Relaxed structures: In0.5Ga0.5P/In0.875Ga0.125P on GaAs(001)

Each layer is strained to the substrate's lattice, and an alloy is one quasirandom cell.

A superlattice of the two layers (Ga15In33P48), relaxed in r2SCAN:
96
Lattice="7.9917 0 0 0 7.9917 0 0 0 35.0464" pbc="T T T"
Ga 4.006 4.009 0.63
Ga 7.975 4.015 0.616
Ga 4.011 7.975 0.642
In 7.975 7.983 0.622
P 1.994 3.998 1.895
P 2.104 0.007 2.005
P 5.99 4.075 1.966
P 5.886 7.904 2.077
Ga 5.953 5.952 3.429
In 2.041 2.041 3.482
In 5.959 2.03 3.476
In 2.03 5.96 3.474
P 7.868 5.99 4.806
P 0.003 1.993 4.944
P 4.114 5.887 4.928
P 4.003 2.111 5.067
Ga 4.041 4.042 6.413
In 7.955 4.035 6.403
In 7.944 7.944 6.406
In 4.034 7.956 6.408
P 2.106 4.108 7.769
P 5.891 4.002 7.888
P 1.993 7.879 7.883
P 5.989 0.005 8.001
In 2.029 2.031 9.236
Ga 2.034 5.957 9.23
Ga 5.963 5.967 9.242
Ga 5.955 2.036 9.256
P 0.001 5.892 10.495
P 7.882 2.104 10.607
P 4.001 5.99 10.598
P 4.101 1.994 10.711
Ga 7.95 4.038 11.949
Ga 4.027 4.03 11.959
Ga 4.036 7.949 11.976
In 7.954 7.956 11.974
P 1.994 4.003 13.192
P 5.986 4.108 13.324
P 2.111 7.99 13.314
P 5.88 7.872 13.445
In 2.045 2.044 14.777
In 5.955 2.033 14.79
Ga 5.946 5.946 14.823
In 2.032 5.953 14.789
P 0.009 1.996 16.235
P 7.896 5.984 16.157
P 4.078 5.873 16.296
P 3.995 2.113 16.373
In 7.981 4.01 17.732
In 4.007 7.972 17.735
In 7.977 7.968 17.72
Ga 4.012 4.008 17.769
P 2.089 4.007 19.161
P 5.907 3.995 19.18
P 1.991 7.985 19.24
P 5.998 0.001 19.259
In 2.012 2.019 20.75
In 5.982 2.017 20.749
In 2.011 5.976 20.745
In 5.982 5.974 20.743
P 4.009 1.998 22.303
P 7.981 2.006 22.284
P 3.999 5.993 22.277
P 7.99 5.984 22.257
In 4.02 4.012 23.814
In 7.968 4.012 23.812
In 4.018 7.975 23.816
In 7.966 7.974 23.816
P 2.006 0.002 25.312
P 1.999 3.995 25.291
P 5.993 4.094 25.389
P 5.98 7.89 25.411
In 2.022 2.012 26.822
In 5.978 2.009 26.821
In 2.016 5.981 26.821
Ga 5.979 5.977 26.824
P 7.895 5.996 28.209
P 0.005 1.992 28.305
P 4.092 5.909 28.288
P 4 2.087 28.382
Ga 4.018 4.017 29.739
In 7.98 4.018 29.776
In 4.013 7.972 29.781
In 7.976 7.966 29.789
P 2.12 4.013 31.159
P 5.878 4 31.186
P 5.992 0.001 31.326
P 2.001 7.986 31.298
In 2.043 2.045 32.776
In 5.954 2.044 32.782
In 2.042 5.955 32.773
In 5.952 5.953 32.78
P 0.002 5.883 34.248
P 7.985 2.116 34.269
P 4.009 1.998 34.389
P 3.996 5.993 34.37
